Relaxed surfaces of Lu2InSi2 (P4/mbm)

Miller indices refer to the conventional cell with roughly a = 7.1 Å, c = 4.0 Å. A slab's termination, or an adsorbate's site, needn't be the most stable one. Unless it was free, the lattice is the bulk crystal's, which may come from another functional.

A (110) slab (6 In, 12 Lu and 12 Si atoms), relaxed in r2SCAN with the first 12 atoms held:
30
Lattice="4.0676 0 0 0 9.9653 0 0 0 29.5838" pbc="T T F"
Si 2.034 7.474 11.999
Lu 0 2.491 12.603
In 2.034 0 13.316
In 2.034 4.983 13.316
Lu 0 7.474 14.029
Si 2.034 2.491 14.633
Lu 0 0.713 15.807
Lu 0 4.27 15.807
Si 2.034 6.3 15.807
Si 2.034 8.648 15.807
Si 2.034 2.491 16.981
Lu 0 7.474 17.585
Lu 0 7.474 7.755
In 2.034 0.029 8.13
In 2.034 4.954 8.13
Lu 0 2.491 9.04
Si 2.034 7.474 9.648
Si 2.034 1.305 10.755
Si 2.034 3.678 10.755
Lu 0 5.71 10.852
Lu 0 9.238 10.852
In 2.034 0.013 18.349
In 2.034 4.969 18.349
Lu 0 2.491 19.088
Si 2.034 7.474 19.621
Si 2.034 1.313 20.786
Si 2.034 3.67 20.786
Lu 0 5.703 20.92
Lu 0 9.245 20.92
Si 2.034 7.474 21.945

A (110) slab (6 In, 12 Lu and 12 Si atoms), relaxed in r2SCAN:
30
Lattice="4.0676 0 0 0 9.9653 0 0 0 30.1879" pbc="T T F"
In 2.034 9.961 7.725
Lu 0 7.705 8.468
Si 2.034 2.51 8.954
Si 2.034 6.296 9.877
Lu 0 4.208 10.05
Lu 0 0.771 10.175
Si 2.034 8.65 10.19
Si 2.034 2.476 11.318
Lu 0 7.423 11.886
In 2.034 4.958 12.528
In 2.034 9.945 12.624
Lu 0 2.476 13.345
Si 2.034 7.426 13.919
Si 2.034 1.298 15.094
Si 2.034 3.641 15.094
Lu 0 5.66 15.094
Lu 0 9.2 15.094
Si 2.034 7.426 16.269
Lu 0 2.476 16.843
In 2.034 9.945 17.564
In 2.034 4.958 17.66
Lu 0 7.423 18.302
Si 2.034 2.476 18.87
Lu 0 0.771 20.013
Si 2.034 8.65 19.998
Lu 0 4.208 20.137
Si 2.034 6.296 20.311
Si 2.034 2.51 21.234
Lu 0 7.705 21.72
In 2.034 9.961 22.463

A (210) slab (16 In, 32 Lu and 32 Si atoms), relaxed in r2SCAN:
80
Lattice="4.0676 0 0 0 31.5129 0 0 0 27.8452" pbc="T T F"
In 2.034 30.141 7.726
Si 2.034 11.362 8.116
Si 2.034 23.222 8.08
Si 2.034 27.292 8.109
Si 2.034 7.294 8.187
Lu 0 9.311 8.531
Lu 0 25.23 8.489
Lu 0 16.607 9.117
In 2.034 18.988 9.072
Lu 0 0.645 9.219
In 2.034 3.158 9.191
Lu 0 21.649 9.245
Lu 0 5.751 9.378
Lu 0 12.698 9.65
Lu 0 28.539 9.803
Si 2.034 14.809 9.994
Si 2.034 10.655 10.33
Si 2.034 26.534 10.351
Si 2.034 30.497 10.492
In 2.034 23.743 10.696
In 2.034 7.877 10.79
Si 2.034 16.952 11.058
Si 2.034 1.211 11.219
Si 2.034 20.899 11.166
Si 2.034 5.052 11.34
Lu 0 18.853 11.775
Lu 0 3.064 11.976
In 2.034 12.629 12.215
Lu 0 10.013 12.266
Lu 0 15.2 12.265
Lu 0 25.818 12.276
In 2.034 28.391 12.383
Lu 0 30.984 12.537
Lu 0 22.191 12.853
Lu 0 6.394 12.988
Si 2.034 20.145 13.394
Si 2.034 24.107 13.515
Si 2.034 4.359 13.612
Si 2.034 8.323 13.579
In 2.034 17.33 13.81
In 2.034 1.578 14.035
Si 2.034 14.549 14.234
Si 2.034 10.585 14.266
Si 2.034 26.313 14.33
Si 2.034 30.275 14.451
Lu 0 12.513 14.857
Lu 0 28.23 14.992
Lu 0 19.436 15.308
In 2.034 22.03 15.462
Lu 0 3.707 15.58
In 2.034 6.279 15.63
Lu 0 8.895 15.579
Lu 0 24.603 15.569
Lu 0 15.844 15.87
Lu 0 0.055 16.07
Si 2.034 13.856 16.505
Si 2.034 17.697 16.626
Si 2.034 29.521 16.679
Si 2.034 1.955 16.787
In 2.034 11.031 17.055
In 2.034 26.678 17.149
Si 2.034 19.924 17.353
Si 2.034 8.253 17.515
Si 2.034 23.887 17.494
Si 2.034 4.099 17.851
Lu 0 21.882 18.042
Lu 0 6.21 18.195
Lu 0 13.156 18.467
Lu 0 18.263 18.627
Lu 0 28.771 18.601
Lu 0 2.301 18.729
In 2.034 15.75 18.654
In 2.034 31.432 18.773
Lu 0 9.597 19.314
Lu 0 25.191 19.356
Si 2.034 7.546 19.729
Si 2.034 11.614 19.658
Si 2.034 23.129 19.736
Si 2.034 27.199 19.765
In 2.034 20.28 20.119

A (100) slab (8 In, 16 Lu and 16 Si atoms), relaxed in r2SCAN:
40
Lattice="4.0676 0 0 0 14.093 0 0 0 29.333" pbc="T T F"
In 2.034 14.011 7.654
Si 2.034 4.162 8.534
Si 2.034 11.323 8.527
Lu 0 2.236 8.833
Lu 0 9.469 8.984
Lu 0 5.684 9.837
Lu 0 12.804 9.968
Si 2.034 7.845 10.195
Si 2.034 0.811 10.377
In 2.034 3.509 11.119
In 2.034 10.57 11.173
Si 2.034 6.234 11.95
Si 2.034 13.271 12.058
Lu 0 1.254 12.442
Lu 0 8.303 12.377
Lu 0 4.783 13.414
Lu 0 11.82 13.453
Si 2.034 2.705 13.836
Si 2.034 9.745 13.832
In 2.034 7.049 14.624
In 2.034 14.091 14.709
Si 2.034 4.342 15.497
Si 2.034 11.394 15.501
Lu 0 2.264 15.919
Lu 0 9.319 15.88
Lu 0 5.792 16.891
Lu 0 12.837 16.956
Si 2.034 7.868 17.275
Si 2.034 0.812 17.383
In 2.034 3.538 18.214
In 2.034 10.57 18.16
Si 2.034 6.236 18.956
Si 2.034 13.295 19.138
Lu 0 8.335 19.365
Lu 0 1.363 19.496
Lu 0 11.67 20.349
Lu 0 4.81 20.5
Si 2.034 2.884 20.799
Si 2.034 9.817 20.806
In 2.034 7.128 21.679

A (310) slab (10 In, 20 Lu and 20 Si atoms), relaxed in r2SCAN:
50
Lattice="4.0676 0 0 0 22.283 0 0 0 25.3312" pbc="T T F"
Si 2.034 19.918 7.719
Lu 0 13.206 7.913
Si 2.034 7.396 8.144
Lu 0 9.303 8.056
In 2.034 15.587 8.115
Si 2.034 1.665 8.205
In 2.034 4.543 8.295
Lu 0 21.861 8.371
Si 2.034 11.284 8.591
Lu 0 18.219 8.688
Si 2.034 13.331 9.854
Lu 0 6.406 9.994
Lu 0 2.746 10.055
Si 2.034 0.672 10.356
In 2.034 20.105 10.382
In 2.034 8.921 10.464
Si 2.034 17.204 10.488
Lu 0 15.116 10.822
Lu 0 11.467 10.886
Si 2.034 4.557 11.076
Si 2.034 6.636 12.143
Lu 0 21.99 12.164
Lu 0 18.278 12.31
Si 2.034 16.176 12.615
In 2.034 2.228 12.666
Si 2.034 10.564 12.716
In 2.034 13.37 12.666
Lu 0 8.462 13.021
Lu 0 4.75 13.167
Si 2.034 20.103 13.188
Si 2.034 22.183 14.255
Lu 0 15.273 14.445
Lu 0 11.623 14.51
Si 2.034 9.535 14.843
In 2.034 6.634 14.949
In 2.034 17.819 14.868
Si 2.034 3.785 14.976
Lu 0 1.711 15.276
Lu 0 20.334 15.337
Si 2.034 13.408 15.477
Lu 0 8.52 16.643
Si 2.034 15.456 16.74
Lu 0 4.878 16.961
In 2.034 22.197 17.037
Si 2.034 2.792 17.126
In 2.034 11.153 17.217
Si 2.034 19.343 17.187
Lu 0 17.437 17.276
Lu 0 13.534 17.418
Si 2.034 6.821 17.612

A (201) slab (8 In, 16 Lu and 16 Si atoms), relaxed in r2SCAN:
40
Lattice="7.0465 0 0 0 10.7627 0 0 0 24.4846" pbc="T T F"
Si 6.2 2.804 7.628
Si 4.37 8.186 7.628
In 3.492 2.256 7.89
Lu 4.814 5.27 7.916
In 0.031 7.637 7.89
Lu 5.756 10.651 7.916
Lu 1.223 4.567 8.628
Lu 2.301 9.948 8.628
Si 0.836 1.648 8.767
Si 2.688 7.03 8.767
Si 4.3 0.567 10.24
Si 6.27 5.948 10.24
Lu 5.794 3 10.558
Lu 4.776 8.382 10.558
In 3.536 5.323 10.858
In 7.034 10.705 10.858
Lu 2.27 2.327 11.283
Lu 1.253 7.708 11.283
Si 0.818 4.799 11.524
Si 2.705 10.181 11.524
Si 4.341 3.653 12.961
Si 6.228 9.035 12.961
Lu 4.776 0.745 13.202
Lu 5.793 6.126 13.202
In 0.012 3.129 13.627
In 3.511 8.511 13.627
Lu 1.253 0.071 13.926
Lu 2.27 5.453 13.926
Si 2.747 2.505 14.244
Si 0.776 7.886 14.244
Si 6.211 1.423 15.718
Si 4.359 6.805 15.718
Lu 4.746 3.886 15.856
Lu 5.824 9.267 15.856
In 3.555 0.816 16.594
Lu 1.291 3.183 16.569
In 7.015 6.197 16.594
Lu 2.232 8.564 16.569
Si 0.846 0.267 16.856
Si 2.677 5.648 16.856

A (211) slab (20 In, 40 Lu and 40 Si atoms), relaxed in r2SCAN:
100
Lattice="10.7634 0 0 4.6116 15.0648 0 0 0 27.6958" pbc="T T F"
In 0.822 1.594 7.614
In 6.918 2.837 8.438
Si 4.644 4.451 8.406
Si 12.303 11.978 8.418
Si 11.829 6.29 8.497
In 3.825 10.34 8.479
Si 8.741 13.853 8.501
Lu 6.963 6.055 8.586
Lu 14.627 13.546 8.591
Lu 3.941 1.642 8.809
Lu 11.621 9.149 8.836
Lu 9.917 4.05 8.983
Lu 6.804 11.592 9.019
Si 6.535 14.474 9.024
Si 9.642 6.911 9.062
Si 9.223 1.207 9.167
Si 6.126 8.748 9.171
Lu 3.711 7.104 9.285
Lu 11.392 14.636 9.287
In 2.238 4.134 9.646
In 9.88 11.645 9.557
Lu 8.558 8.962 10.795
Lu 0.875 1.399 10.955
Si 5.726 1.587 11.038
Si 6.145 7.25 11.013
Si 13.401 9.115 11.039
Si 13.829 14.78 11.025
Lu 5.354 4.482 11.26
In 8.455 5.651 11.349
Lu 13.025 12.009 11.266
Lu 11.542 6.825 11.438
In 5.366 13.19 11.381
Lu 8.463 14.367 11.445
Si 3.532 2.201 11.647
Si 11.205 9.73 11.646
Si 10.779 4.064 11.724
Si 7.71 11.614 11.71
Lu 8.353 2.413 11.794
Lu 5.275 9.943 11.797
In 3.813 7.022 12.544
In 11.484 14.561 12.552
Lu 2.413 4.207 13.358
Lu 10.095 11.742 13.352
Si 10.75 2.529 13.485
Si 7.68 10.048 13.45
Si 7.234 4.383 13.557
Si 4.157 11.91 13.559
Lu 6.899 7.306 13.762
In 9.975 8.456 13.809
Lu 14.587 14.839 13.777
In 2.324 0.958 13.887
Lu 5.4 2.107 13.934
Lu 13.087 9.64 13.918
Si 5.065 5.031 14.139
Si 12.754 12.568 14.137
Si 12.313 6.885 14.211
Si 9.23 14.431 14.246
Lu 9.886 5.207 14.338
Lu 6.816 12.736 14.344
In 5.426 9.917 15.144
In 8.486 2.391 15.152
Lu 3.946 7 15.902
Lu 11.636 14.535 15.898
Si 12.283 5.349 15.972
Si 8.768 7.212 16.049
Si 9.2 12.864 15.986
Si 5.706 14.748 16.05
Lu 11.521 2.588 16.257
In 3.844 3.762 16.346
Lu 8.448 10.111 16.251
In 11.544 11.288 16.315
Lu 6.945 4.932 16.436
Lu 3.886 12.469 16.43
Si 9.662 0.299 16.657
Si 6.154 2.163 16.683
Si 6.573 7.827 16.658
Lu 11.424 8.014 16.741
Si 3.081 9.698 16.671
Lu 3.741 0.451 16.901
In 10.061 5.28 18.05
In 7.03 12.833 18.139
Lu 8.588 2.309 18.411
Lu 5.518 9.842 18.409
Si 6.173 0.665 18.525
Si 3.076 8.206 18.528
Si 2.658 2.503 18.634
Lu 2.382 5.363 18.713
Si 10.376 10.004 18.672
Lu 10.107 12.886 18.677
Lu 0.679 0.264 18.86
Lu 8.358 7.771 18.887
Lu 5.336 3.359 19.11
Lu 13.047 10.932 19.105
Si 11.233 3.123 19.199
Si 8.169 10.626 19.195
In 13.086 14.138 19.217
Si 7.655 4.962 19.289
In 5.381 6.577 19.258
Si 4.607 12.501 19.278
In 11.477 7.82 20.082

A (301) slab (12 In, 24 Lu and 24 Si atoms), relaxed in r2SCAN with the first 23 atoms held:
60
Lattice="7.0465 0 0 0 14.0912 0 0 0 27.3724" pbc="T T F"
Lu 1.257 9.434 11.616
In 3.523 7.044 11.688
Lu 5.789 4.654 11.76
Si 4.354 2.175 11.986
Si 0.83 6.629 12.407
Lu 2.266 4.15 12.633
In 0 1.76 12.705
Lu 4.781 13.461 12.777
Si 6.216 10.982 13.003
Si 2.693 1.345 13.424
In 3.523 10.567 13.722
Lu 1.257 12.957 13.65
Lu 5.789 8.177 13.794
Si 4.354 5.698 14.02
Si 0.83 10.152 14.441
In 0 5.283 14.739
Lu 2.266 7.673 14.667
Lu 4.781 2.892 14.811
Si 6.216 0.413 15.037
Si 2.693 4.867 15.458
Lu 1.257 2.388 15.684
Lu 5.789 11.699 15.828
In 3.523 14.089 15.756
In 3.436 14.057 7.627
Lu 5.771 11.651 7.836
Si 4.363 9.215 7.955
In 0.024 8.728 8.327
Si 0.748 13.573 8.316
Lu 2.239 11.122 8.611
Lu 4.79 6.397 8.791
Si 6.217 3.947 8.92
In 3.453 3.452 9.13
Si 2.678 8.286 9.29
Lu 5.812 1.165 9.633
Lu 1.233 5.85 9.603
Si 4.336 12.742 9.986
Si 0.824 3.058 10.336
Lu 2.258 0.624 10.596
In 0.027 12.3 10.657
Lu 4.781 9.929 10.777
Si 6.271 7.492 10.932
Si 2.714 11.883 11.434
Si 4.328 9.239 16.019
Si 0.781 13.658 16.5
Lu 2.272 11.212 16.656
In 0.002 8.817 16.76
Lu 4.753 6.432 16.967
Si 6.215 3.992 17.099
Si 2.711 8.391 17.521
Lu 5.802 1.203 17.828
Lu 1.203 5.915 17.783
In 3.533 3.581 18.132
Si 4.361 12.853 18.132
Si 0.815 3.102 18.509
Lu 2.238 0.642 18.667
Lu 4.831 9.997 18.774
Si 6.353 7.6 19.103
In 7.002 12.465 19.103
Lu 1.165 9.602 19.512
Si 2.714 11.919 19.498

A (221) slab (10 In, 20 Lu and 20 Si atoms), relaxed in r2SCAN with the first 19 atoms held:
50
Lattice="9.9653 0 0 4.9826 9.5398 0 0 0 25.3154" pbc="T T F"
In 4.983 2.601 10.868
In 9.965 2.601 10.868
Si 11.282 7.371 10.868
Si 13.631 7.371 10.868
Lu 2.491 4.707 11.322
Si 7.474 6.757 11.869
Lu 5.696 9.105 11.93
Lu 9.252 9.105 11.93
Si 2.491 1.913 11.991
Lu 7.474 3.963 12.538
Si 6.3 1.299 12.992
Si 8.648 1.299 12.992
In 4.983 6.069 12.992
In 9.965 6.069 12.992
Lu 12.457 8.176 13.446
Si 2.491 0.686 13.994
Lu 4.27 3.034 14.054
Lu 10.678 3.034 14.054
Si 12.457 5.381 14.115
Si 12.457 9.37 7.572
Lu 5.784 2.128 7.84
Lu 9.164 2.128 7.84
Si 7.474 4.382 7.761
Lu 12.457 6.612 8.364
In 5.041 8.591 8.415
In 9.907 8.591 8.415
Si 3.664 3.878 8.636
Si 11.284 3.878 8.636
Lu 2.491 1.254 9.201
Lu 5.707 5.666 9.682
Lu 9.241 5.666 9.682
Si 7.474 3.273 9.814
Si 7.474 7.965 9.838
Lu 7.474 0.481 10.45
Lu 7.474 7.427 14.612
Si 6.28 4.742 15.146
Si 8.668 4.742 15.146
In 5.055 0.113 15.369
In 9.893 0.113 15.369
Lu 7.474 2.086 15.548
Lu 4.257 6.581 16.137
Lu 10.69 6.581 16.137
Si 2.491 4.236 16.234
Si 12.457 8.838 16.381
Lu 2.491 1.329 16.758
Si 6.303 8.26 17.269
Si 8.645 8.26 17.269
In 5.003 3.546 17.364
In 9.945 3.546 17.364
Lu 7.474 5.695 17.53
